Relaxed crystal structures

RaCr2O6 (C2/m), relaxed in r2SCAN+U:
{"group": "C2/m", "cell": {"a": 10.512, "b": 5.045, "c": 5.254, "beta": 89.31}, "sites": [["Ra", "2a", 0, 0, 0], ["Cr", "4i", -0.2022, 0.5, 0.5692], ["O", "4i", 0.4172, 0, 0.7562], ["O", "8j", 0.3173, 0.2523, 0.321]]}

BaCr2O6 (Cmcm), relaxed in r2SCAN+U:
{"group": "Cmcm", "cell": {"a": 6.685, "b": 9.128, "c": 8.471}, "sites": [["Ba", "4c", 0, 0.0086, 0.25], ["Cr", "8f", 0, 0.3659, 0.0829], ["O", "8e", 0.3238, 0, 0], ["O", "8f", 0, 0.2168, 0.5144], ["O", "8g", 0.1737, 0.3446, 0.25]]}

SrCr2O6 (C2/m), relaxed in r2SCAN+U:
{"group": "C2/m", "cell": {"a": 4.724, "b": 9.088, "c": 5.33, "beta": 94.81}, "sites": [["Sr", "2a", 0, 0, 0], ["Cr", "4h", 0, 0.348, 0.5], ["O", "4i", 0.382, 0, 0.6928], ["O", "8j", 0.1994, 0.1951, 0.303]]}

CaCr2O6 (C2/m), relaxed in r2SCAN+U:
{"group": "C2/m", "cell": {"a": 4.692, "b": 9.018, "c": 4.983, "beta": 94.18}, "sites": [["Ca", "2a", 0, 0, 0], ["Cr", "4h", 0, 0.348, 0.5], ["O", "4i", 0.3721, 0, 0.7034], ["O", "8j", 0.1953, 0.1908, 0.2917]]}

RaCr2O6 (Cmcm), relaxed in r2SCAN+U:
{"group": "Cmcm", "cell": {"a": 6.811, "b": 9.296, "c": 8.521}, "sites": [["Ra", "4c", 0, 0.0116, 0.25], ["Cr", "8f", 0, 0.3687, 0.0835], ["O", "8e", 0.3269, 0, 0], ["O", "8f", 0, 0.2222, 0.5136], ["O", "8g", 0.1701, 0.348, 0.25]]}

BaCr2O6 (Cmcm), relaxed in r2SCANh:
{"group": "Cmcm", "cell": {"a": 6.668, "b": 9.119, "c": 8.448}, "sites": [["Ba", "4c", 0, 0.0086, 0.25], ["Cr", "8f", 0, 0.3666, 0.0831], ["O", "8e", 0.3239, 0, 0], ["O", "8f", 0, 0.2186, 0.5138], ["O", "8g", 0.1733, 0.3455, 0.25]]}
